Relaxed structures: Fd-3m MgCu2(100) on P4/nmm TaMoN(001)

2 cells of MgCu2(100) on 5 of TaMoN(001), with [010] along [120]; the film is strained by −1.0% and −1.0% in the plane and +1.1% along its normal. The learned potential PET-MAD placed the film on the substrate, for up to three pairs of terminations. DFT then relaxed up to 6 Å on each side of the interface, with the rest of the substrate held and the rest of the film rigid, and the same atoms of each slab alone.

The interface (28 Cu, 14 Mg, 20 Mo, 20 N and 20 Ta atoms), relaxed in r2SCAN+rVV10:
102
Lattice="3.0719 6.1437 0 -6.1437 3.0719 0 0 0 40.32" pbc="T T F"
N -0.003 1.529 6.782
N -3.075 4.601 6.782
N -0.003 4.601 6.782
N -3.075 7.673 6.782
N -0.003 7.673 6.782
Ta -4.61 3.066 7.146
Ta -1.538 3.066 7.146
Ta -4.61 6.137 7.146
Ta -1.538 6.137 7.146
Ta 1.534 6.137 7.146
Mo -0.005 1.532 8.977
Mo -3.076 4.604 8.977
Mo -0.005 4.604 8.977
Mo -3.076 7.676 8.977
Mo -0.005 7.676 8.977
Mo -4.614 3.068 10.463
Mo -1.542 3.068 10.463
Mo 1.53 3.068 10.463
Mo -1.542 6.14 10.463
Mo 1.53 6.14 10.463
Ta -3.072 1.536 12.298
Ta 0 1.536 12.298
Ta -3.072 4.608 12.298
Ta 0 4.608 12.298
Ta -3.072 7.68 12.298
N -4.608 3.072 12.636
N -1.536 3.072 12.636
N 1.536 3.072 12.636
N -1.536 6.144 12.636
N 1.536 6.144 12.636
N -3.072 1.536 14.553
N 0 1.536 14.553
N -3.072 4.608 14.553
N 0 4.608 14.553
N -3.072 7.68 14.553
Ta -4.608 3.072 14.891
Ta -1.536 3.072 14.891
Ta 1.536 3.072 14.891
Ta -1.536 6.144 14.891
Ta 1.536 6.144 14.891
Mo -3.073 1.536 16.737
Mo -0.002 1.537 16.739
Mo -3.078 4.611 16.73
Mo -0.002 4.611 16.739
Mo -3.076 7.685 16.738
Mo -4.609 3.082 18.23
Mo -1.543 3.076 18.216
Mo 1.533 3.072 18.229
Mo -1.551 6.144 18.216
Mo 1.535 6.148 18.245
Ta 0.007 1.532 20.148
Ta -0.03 4.639 20.131
Ta -0.019 7.674 20.138
Ta -3.078 4.602 20.21
Ta -3.082 7.677 20.179
N -1.532 3.077 20.343
N -4.617 3.078 20.398
N 1.515 3.067 20.375
N -1.548 6.141 20.371
N 1.521 6.162 20.438
Cu -1.345 2.994 22.357
Cu 1.176 3.493 22.369
Cu -3.678 2.41 22.561
Mg 1.399 6.35 22.813
Cu -2.807 7.479 22.778
Mg -3.085 4.885 23.404
Cu 0.214 2.09 24.058
Cu -0.383 4.474 24.051
Cu -1.097 6.804 24.213
Cu -5.112 2.925 24.353
Mg -2.338 2.524 25
Mg -3.978 7.192 25.093
Cu -4.315 4.558 25.901
Cu -1.95 5.242 25.878
Cu 0.353 5.976 25.897
Cu -0.475 0.7 25.954
Mg -0.104 3.338 26.808
Mg -1.598 7.946 26.814
Cu -2.002 1.426 27.651
Cu -2.77 3.73 27.651
Cu 1.838 5.266 27.651
Cu -3.538 6.034 27.651
Mg -5.459 4.114 28.5
Mg -0.851 5.65 28.5
Cu -3.541 2.192 29.376
Cu -1.232 2.964 29.374
Cu 1.067 3.728 29.376
Cu -2.768 7.572 29.374
Mg -3.155 4.882 30.23
Mg 1.452 6.418 30.23
Cu 0.296 2.194 31.115
Cu -5.077 2.967 31.112
Cu -0.469 4.503 31.112
Cu -1.239 6.802 31.115
Mg -2.391 2.58 31.953
Mg -3.927 7.188 31.953
Cu -0.484 0.655 32.843
Cu -4.294 4.507 32.841
Cu -2.02 5.263 32.843
Cu 0.314 6.043 32.841
Mg -0.092 3.347 33.617
Mg -1.628 7.954 33.617

The strained slab of Fd-3m MgCu2(100) alone (28 Cu and 14 Mg atoms), relaxed in r2SCAN+rVV10:
42
Lattice="3.0719 6.1437 0 -6.1437 3.0719 0 0 0 25.6" pbc="T T F"
Cu -3.534 2.224 7.243
Cu -1.299 2.97 7.243
Cu 1.073 3.76 7.243
Cu -2.835 7.577 7.243
Mg -3.185 4.901 7.849
Mg 1.424 6.437 7.849
Cu 0.274 2.204 8.882
Cu -5.108 2.991 8.88
Cu -0.501 4.527 8.88
Cu -1.262 6.812 8.881
Mg -2.417 2.597 9.761
Mg -3.953 7.205 9.762
Cu -0.502 0.674 10.608
Cu -4.331 4.518 10.608
Cu -2.038 5.283 10.608
Cu 0.277 6.054 10.609
Mg -0.112 3.364 11.518
Mg -1.648 7.972 11.518
Cu -2.032 1.444 12.363
Cu -2.8 3.748 12.363
Cu 1.808 5.284 12.363
Cu -3.568 6.052 12.363
Mg -5.489 4.132 13.212
Mg -0.881 5.668 13.212
Cu -3.571 2.211 14.088
Cu -1.261 2.982 14.086
Cu 1.037 3.746 14.088
Cu -2.797 7.59 14.086
Mg -3.185 4.901 14.943
Mg 1.423 6.437 14.943
Cu 0.267 2.212 15.827
Cu -5.107 2.985 15.825
Cu -0.499 4.521 15.825
Cu -1.269 6.82 15.827
Mg -2.421 2.598 16.666
Mg -3.957 7.206 16.666
Cu -0.514 0.673 17.556
Cu -4.324 4.526 17.553
Cu -2.05 5.281 17.556
Cu 0.284 6.061 17.553
Mg -0.122 3.365 18.329
Mg -1.658 7.973 18.329

The interface (28 Cu, 14 Mg, 20 Mo, 20 N and 20 Ta atoms), relaxed in r2SCAN+rVV10:
102
Lattice="3.0719 6.1437 0 -6.1437 3.0719 0 0 0 40.32" pbc="T T F"
N -0.003 1.529 6.941
N -3.075 4.601 6.941
N -0.003 4.601 6.941
N -3.075 7.673 6.941
N -0.003 7.673 6.941
Ta -4.61 3.066 7.304
Ta -1.538 3.066 7.304
Ta -4.61 6.137 7.304
Ta -1.538 6.137 7.304
Ta 1.534 6.137 7.304
Mo -0.005 1.532 9.136
Mo -3.076 4.604 9.136
Mo -0.005 4.604 9.136
Mo -3.076 7.676 9.136
Mo -0.005 7.676 9.136
Mo -4.614 3.068 10.622
Mo -1.542 3.068 10.622
Mo 1.53 3.068 10.622
Mo -1.542 6.14 10.622
Mo 1.53 6.14 10.622
Ta -3.072 1.536 12.457
Ta 0 1.536 12.457
Ta -3.072 4.608 12.457
Ta 0 4.608 12.457
Ta -3.072 7.68 12.457
N -4.608 3.072 12.795
N -1.536 3.072 12.795
N 1.536 3.072 12.795
N -1.536 6.144 12.795
N 1.536 6.144 12.795
N -3.072 1.536 14.712
N 0 1.536 14.712
N -3.072 4.608 14.712
N 0 4.608 14.712
N -3.072 7.68 14.712
Ta -4.608 3.072 15.05
Ta -1.536 3.072 15.05
Ta 1.536 3.072 15.05
Ta -1.536 6.144 15.05
Ta 1.536 6.144 15.05
Mo -0.001 1.537 16.9
Mo -3.077 4.614 16.898
Mo 0.007 4.607 16.894
Mo -3.081 7.681 16.894
Mo 0.003 7.675 16.898
Mo -4.626 3.07 18.372
Mo -1.519 3.075 18.372
Mo 1.532 3.083 18.413
Mo -1.536 6.144 18.368
Mo 1.539 6.133 18.413
Ta -3.121 1.577 20.237
Ta -3.022 4.569 20.237
Ta 0 1.536 20.316
Ta -0.026 4.611 20.399
Ta -3.046 7.679 20.399
N -4.607 3.083 20.547
N -1.537 3.062 20.547
N -1.536 6.145 20.513
N -4.589 6.115 20.563
N 1.516 6.175 20.563
Mg -4.122 5.672 22.578
Mg 1.053 6.62 22.578
Cu -4.241 2.749 22.743
Cu -1.9 3.402 22.744
Cu 0.244 4.267 23.293
Cu -3.313 8.026 23.292
Mg -1.535 6.147 23.896
Mg 0.001 1.539 24.175
Cu -2.71 1.934 24.683
Cu -3.431 4.216 24.683
Cu 1.188 5.759 24.979
Cu -4.256 6.536 24.978
Mg -0.802 3.869 25.762
Mg -2.266 8.426 25.762
Cu -1.19 1.217 26.615
Cu -4.951 4.934 26.615
Cu -2.664 5.715 26.573
Cu -0.405 6.579 26.572
Mg -3.07 3.076 27.437
Mg 1.538 4.612 27.482
Cu -0.382 2.692 28.322
Cu -5.758 3.46 28.322
Cu -1.15 4.995 28.322
Cu -1.918 7.3 28.322
Mg -3.837 5.38 29.168
Mg 0.77 6.915 29.168
Cu -4.22 2.691 30.053
Cu -1.914 3.463 30.056
Cu 0.387 4.227 30.053
Cu -3.45 8.071 30.056
Mg 0.004 1.539 30.9
Mg -1.532 6.147 30.9
Cu -2.686 1.928 31.77
Cu -3.454 4.225 31.77
Cu 1.154 5.761 31.77
Cu -4.222 6.536 31.77
Mg -0.76 3.849 32.726
Mg -2.296 8.456 32.726
Cu -1.111 1.171 33.398
Cu -5.023 4.988 33.403
Cu -2.647 5.778 33.398
Cu -0.415 6.524 33.403

The strained slab of Fd-3m MgCu2(100) alone (28 Cu and 14 Mg atoms), relaxed in r2SCAN+rVV10:
42
Lattice="3.0719 6.1437 0 -6.1437 3.0719 0 0 0 25.6" pbc="T T F"
Mg -3.833 5.381 7.268
Mg 0.773 6.918 7.268
Cu -4.243 2.687 8.041
Cu -1.89 3.47 8.043
Cu 0.365 4.222 8.041
Cu -3.426 8.078 8.043
Mg 0.005 1.541 8.949
Mg -1.531 6.149 8.95
Cu -2.683 1.923 9.762
Cu -3.451 4.231 9.764
Cu 1.156 5.767 9.763
Cu -4.218 6.531 9.762
Mg -0.763 3.844 10.668
Mg -2.299 8.453 10.667
Cu -1.155 1.155 11.52
Cu -4.981 4.999 11.519
Cu -2.691 5.763 11.52
Cu -0.373 6.535 11.519
Mg -3.068 3.078 12.384
Mg 1.541 4.614 12.383
Cu -0.38 2.694 13.251
Cu -5.755 3.462 13.251
Cu -1.148 4.998 13.251
Cu -1.916 7.302 13.251
Mg -3.835 5.382 14.097
Mg 0.773 6.918 14.097
Cu -4.218 2.693 14.982
Cu -1.912 3.465 14.984
Cu 0.39 4.229 14.982
Cu -3.448 8.073 14.984
Mg 0.006 1.542 15.828
Mg -1.53 6.149 15.828
Cu -2.683 1.93 16.699
Cu -3.451 4.228 16.699
Cu 1.157 5.763 16.699
Cu -4.219 6.538 16.699
Mg -0.758 3.851 17.655
Mg -2.294 8.459 17.655
Cu -1.108 1.173 18.327
Cu -5.021 4.99 18.332
Cu -2.644 5.781 18.327
Cu -0.413 6.526 18.332
